Relaxed surfaces of CsZr3F13 (R-3m)

Miller indices refer to the conventional cell with roughly a = 7.8 Å, c = 29.9 Å. A slab's termination, or an adsorbate's site, needn't be the most stable one. Unless it was free, the lattice is the bulk crystal's, which may come from another functional.

A (0001) slab (4 Cs, 52 F and 12 Zr atoms), relaxed in r2SCAN+rVV10:
68
Lattice="7.7986 0 0 -3.8993 6.7538 0 0 0 34.4051" pbc="T T F"
Cs 0 0 8.301
F 3.899 0.185 8.496
F 2.11 3.284 8.496
F 5.689 3.284 8.496
F 2.091 1.207 9.999
F 5.708 1.207 9.999
F 3.899 4.34 9.999
F 0 3.001 10.133
F -1.3 5.253 10.133
F 1.3 5.253 10.133
Zr 3.899 0.126 10.425
Zr 2.059 3.314 10.425
Zr 5.739 3.314 10.425
F 3.899 2.251 11.158
F 2.731 0.009 12.201
F 5.067 0.009 12.201
F 1.373 2.361 12.201
F 6.425 2.361 12.201
F 2.541 4.384 12.201
F 5.257 4.384 12.201
F 0 4.503 13.217
Zr -1.841 3.439 13.971
Zr 1.841 3.439 13.971
Zr 0 6.629 13.971
F 2.608 1.506 14.295
F 5.191 1.506 14.295
F 3.899 3.743 14.295
F 0 2.42 14.382
F -1.803 5.544 14.382
F 1.803 5.544 14.382
F -1.715 3.512 15.911
F 1.715 3.512 15.911
F 0 6.483 15.911
Cs 0 0 16.248
Cs 0 4.503 18.157
F 1.715 0.99 18.494
F 6.083 0.99 18.494
F 3.899 4.773 18.494
F 0 2.082 20.023
F -2.096 5.713 20.023
F 2.096 5.713 20.023
F 3.899 0.76 20.11
F 2.608 2.997 20.11
F 5.191 2.997 20.11
Zr 1.841 1.063 20.434
Zr 5.957 1.063 20.434
Zr 3.899 4.628 20.434
F 0 0 21.188
F 2.541 0.119 22.204
F 5.257 0.119 22.204
F 1.373 2.141 22.204
F 6.425 2.141 22.204
F 2.731 4.494 22.204
F 5.067 4.494 22.204
F 3.899 2.251 23.247
Zr 2.059 1.189 23.98
Zr 5.739 1.189 23.98
Zr 3.899 4.376 23.98
F 0 1.501 24.272
F -2.599 6.003 24.272
F 2.599 6.003 24.272
F 3.899 0.163 24.406
F 2.091 3.295 24.406
F 5.708 3.295 24.406
F 2.11 1.218 25.909
F 5.689 1.218 25.909
F 3.899 4.318 25.909
Cs 0 4.503 26.104

A (10-14) slab (6 Cs, 78 F and 18 Zr atoms), relaxed in r2SCAN+rVV10:
102
Lattice="7.7986 0 0 0 13.4341 0 0 0 31.5753" pbc="T T F"
F 1.697 13.267 7.857
F 6.101 13.266 7.856
F 7.792 8.311 8.312
F 1.452 5.816 9.236
F 6.33 5.821 9.238
F -0.001 11.497 9.165
F 3.899 12.538 9.338
Zr 1.782 12.566 9.606
Zr 6.015 12.565 9.606
Zr 7.792 7.021 9.744
F 2.351 10.594 9.829
F 5.447 10.593 9.829
F 0 0.293 10.026
F 2.543 0.732 10.72
F 5.256 0.732 10.718
Cs 0.001 3.321 10.731
F 1.408 8.358 10.704
F 6.382 8.356 10.708
F 3.901 3.031 10.986
Cs 3.894 6.061 11.052
F 3.897 9.043 11.244
F 7.792 6.18 11.544
F 1.344 11.874 11.565
F 6.451 11.874 11.566
Zr 2.053 9.906 11.883
Zr 5.74 9.907 11.884
Zr 3.9 1.493 12.187
F 3.898 11.205 12.174
F 7.796 9.796 12.352
F 2.109 2.52 12.727
F 5.693 2.516 12.726
F 2.737 0.041 13.204
F 5.061 0.04 13.204
F 2.337 8.537 13.232
F 5.454 8.541 13.236
F 2.242 4.993 13.291
F 5.555 4.988 13.287
F 2.122 10.984 13.778
F 5.674 10.985 13.78
F 0.001 3.636 14.134
F 3.901 2.306 14.277
Zr 3.898 12.026 14.28
Zr 2.061 3.58 14.608
Zr 5.74 3.579 14.607
F 1.366 1.62 15.006
F 6.435 1.621 15.007
F 3.9 4.535 15.152
F 3.897 10.546 15.547
Cs 3.895 7.538 15.604
F 2.607 12.903 15.707
F 5.189 12.904 15.708
F 1.292 5.058 15.869
F 6.509 5.058 15.868
F 0.002 7.416 16.028
Cs 0.004 10.423 15.971
F 7.798 13.426 16.424
F 2.534 2.907 16.569
F 5.263 2.907 16.568
Zr 1.839 0.948 16.967
Zr 5.958 0.948 16.968
F 7.797 2.221 17.298
Zr 0.001 5.935 17.295
F 3.898 0.891 17.441
F 1.777 6.978 17.797
F 6.024 6.976 17.795
F 1.562 9.424 18.343
F 6.244 9.421 18.34
F 1.657 12.969 18.284
F 6.143 12.974 18.289
F 1.162 4.486 18.371
F 6.637 4.487 18.372
F 1.791 2.007 18.848
F 6.004 2.011 18.849
F 3.902 8.165 19.223
Zr 7.798 3.034 19.389
F 0.001 6.756 19.401
Zr 1.846 8.055 19.692
Zr 5.958 8.055 19.691
F 2.555 6.087 20.01
F 5.247 6.087 20.01
F 3.906 11.781 20.032
F 0.003 8.918 20.331
Cs 0.005 11.9 20.524
F 7.797 1.496 20.589
Cs 3.898 1.206 20.845
F 1.357 3.795 20.856
F 6.442 3.795 20.857
F 2.492 9.603 20.871
F 5.316 9.605 20.867
F 3.899 4.234 21.549
F 1.549 7.367 21.746
F 6.251 7.368 21.746
Zr 3.906 10.94 21.831
Zr 2.117 5.395 21.969
Zr 5.682 5.396 21.97
F 0 5.423 22.237
F 2.448 12.146 22.34
F 5.368 12.14 22.338
F 3.9 6.464 22.41
F 3.906 9.651 23.263
F 2.202 4.695 23.718
F 5.597 4.695 23.719

A (20-25) slab (8 Cs, 104 F and 24 Zr atoms), relaxed in r2SCAN+rVV10:
136
Lattice="7.7986 0 0 -3.8993 22.8963 0 0 0 29.081" pbc="T T F"
F 1.703 0.919 7.657
F 6.095 0.919 7.657
F 0 11.144 7.89
F 3.899 21.818 8.524
F -1.55 20.798 8.997
F 1.55 20.798 8.997
F 0 22.805 8.954
Zr -2.114 22.742 9.219
Zr 2.114 22.742 9.219
Cs 0 16.255 9.632
F -2.486 18.407 9.565
F 2.486 18.407 9.565
Zr 0 10.959 9.767
F 0 0.904 9.869
F 0 19.017 10.095
F -1.191 9.37 10.166
F 1.191 9.37 10.166
F -1.563 12.188 10.154
F 1.563 12.188 10.154
F 1.403 6.716 10.271
F 6.396 6.716 10.271
F 2.539 1.225 10.624
F 5.259 1.225 10.624
Zr -1.877 19.646 10.891
Zr 1.877 19.646 10.891
F -2.562 21.673 10.975
F 2.562 21.673 10.975
Cs 0 3.677 11.084
Zr 0 7.713 11.182
F -1.718 14.486 11.227
F 1.718 14.486 11.227
F 3.899 3.43 11.344
F 3.899 19.491 11.521
F 0 20.918 11.478
F 3.899 12.969 11.821
F 0 11.537 11.889
Cs 3.899 6.374 11.994
F -1.472 18.109 12.042
F 1.472 18.109 12.042
Zr 3.899 1.658 12.197
F 2.5 10.878 12.258
F 5.299 10.878 12.258
Zr -1.857 12.882 12.31
Zr 1.857 12.882 12.31
F 0 6.294 12.488
F -1.342 8.601 12.609
F 1.342 8.601 12.609
F 2.738 0.069 12.923
F 5.061 0.069 12.923
F 2.101 2.581 12.933
F 5.698 2.581 12.933
F 0 13.722 12.928
F -1.768 20.414 13.041
F 1.768 20.414 13.041
F 3.899 9.026 13.379
Zr 0 21.285 13.656
F 2.615 14.063 13.793
F 5.183 14.063 13.793
F 2.248 4.889 13.929
F 5.551 4.889 13.929
Zr 2.062 9.846 14.113
Zr 5.736 9.846 14.113
F -1.387 11.85 14.098
F 1.387 11.85 14.098
Cs 0 16.707 14.239
F 3.899 16.343 14.347
F 3.899 2.079 14.424
F 0 3.409 14.541
F 0 9.699 14.54
F 3.899 11.029 14.657
F 0 19.661 14.734
Cs 3.899 19.298 14.842
F 1.387 1.259 14.983
F 6.411 1.259 14.983
Zr 2.062 3.263 14.968
Zr 5.736 3.263 14.968
F 2.248 8.219 15.152
F 5.551 8.219 15.152
F -1.284 21.941 15.288
F 1.284 21.941 15.288
Zr 3.899 14.72 15.425
F 3.899 4.082 15.702
F -2.131 15.591 16.04
F 2.131 15.591 16.04
F 2.101 10.527 16.148
F 5.698 10.527 16.148
F 2.738 13.04 16.158
F 5.061 13.04 16.158
F 3.899 22.283 16.153
F 1.342 4.507 16.472
F 6.457 4.507 16.472
F 0 6.814 16.593
Zr 1.857 0.226 16.771
Zr 5.942 0.226 16.771
F 2.5 2.23 16.823
F 5.299 2.23 16.823
Zr 3.899 11.45 16.884
F -2.427 17.896 17.039
F 2.427 17.896 17.039
Cs 3.899 6.734 17.087
F 0 1.571 17.192
F 3.899 0.139 17.26
F 3.899 15.086 17.603
F 0 16.513 17.56
F 3.899 9.678 17.737
Zr 0 5.395 17.899
F -2.182 21.519 17.854
F 2.182 21.519 17.854
Cs 0 9.431 17.997
F -1.337 14.331 18.106
F 1.337 14.331 18.106
Zr -2.023 16.358 18.19
Zr 2.023 16.358 18.19
F 2.539 11.884 18.457
F 5.259 11.884 18.457
F 1.403 6.393 18.81
F 6.396 6.393 18.81
F 1.563 0.92 18.927
F 6.235 0.92 18.927
F 1.191 3.738 18.915
F 6.608 3.738 18.915
F 3.899 16.988 18.986
F 0 12.204 19.212
Zr 0 2.149 19.314
Cs 3.899 19.75 19.449
F -1.413 17.598 19.516
F 1.413 17.598 19.516
Zr -1.785 13.262 19.862
Zr 1.785 13.262 19.862
F 3.899 13.199 20.127
F -2.349 15.206 20.084
F 2.349 15.206 20.084
F 0 14.186 20.557
F 0 1.964 21.191
F -1.703 12.19 21.424
F 1.703 12.19 21.424

A (01-12) slab (4 Cs, 52 F and 12 Zr atoms), relaxed in r2SCAN+rVV10 with the first 25 atoms held:
68
Lattice="7.7986 0 0 0 10.9388 0 0 0 29.1502" pbc="T T F"
Zr 3.899 3.817 12.194
F 2.607 7.902 12.525
F 5.192 7.902 12.525
F 2.732 5.379 13.037
F 5.067 5.379 13.037
F 2.607 2.856 13.549
F 5.192 2.856 13.549
Zr 3.899 6.941 13.88
F 0 2.391 14.345
F 1.721 0.552 14.707
F 6.077 0.552 14.707
Cs 0 9.05 14.695
F 3.899 8.653 14.805
F 2.098 6.871 15.04
F 5.701 6.871 15.04
F 1.366 4.405 15.193
F 6.433 4.405 15.193
Zr 1.841 2.35 15.443
Zr 5.957 2.35 15.443
F 3.899 5.381 15.508
F 3.899 1.934 15.589
F 0 6.044 16.64
F 0 2.597 16.721
Zr 2.058 5.628 16.786
Zr 5.74 5.628 16.786
F 1.695 5.503 7.528
F 6.104 5.503 7.528
Cs 3.899 0.865 8.169
F 3.899 4.102 8.259
F 1.667 2.767 8.757
F 6.131 2.767 8.757
F 2.266 9.668 9.147
F 5.532 9.668 9.147
Zr 2.047 4.632 9.174
Zr 5.751 4.632 9.174
F 0 4.638 9.547
F 0 8.669 9.539
F 1.767 6.542 10.047
F 6.031 6.542 10.047
F 3.899 5.129 10.377
F 3.899 8.208 10.411
Zr 1.793 8.548 10.669
Zr 6.005 8.548 10.669
F 3.899 2.241 11.034
F 1.997 3.895 11.186
F 5.801 3.895 11.186
Cs 0 1.679 11.41
F 1.55 10.179 11.693
F 6.249 10.179 11.693
F 0 7.949 11.761
F 2.487 3.596 17.097
F 5.312 3.596 17.097
F 1.813 1.108 17.151
F 5.986 1.108 17.151
F 0 10.106 17.226
F 2.095 7.409 17.545
F 5.703 7.409 17.545
Cs 3.899 9.881 17.678
F 3.899 5.63 17.862
Zr 0 0.695 18.392
F 1.317 5.144 18.778
F 6.482 5.144 18.778
F 1.217 2.48 19.373
F 6.582 2.48 19.373
F 1.35 10.814 19.495
F 6.449 10.814 19.495
Zr 0 3.975 19.742
F 0 4.375 21.577
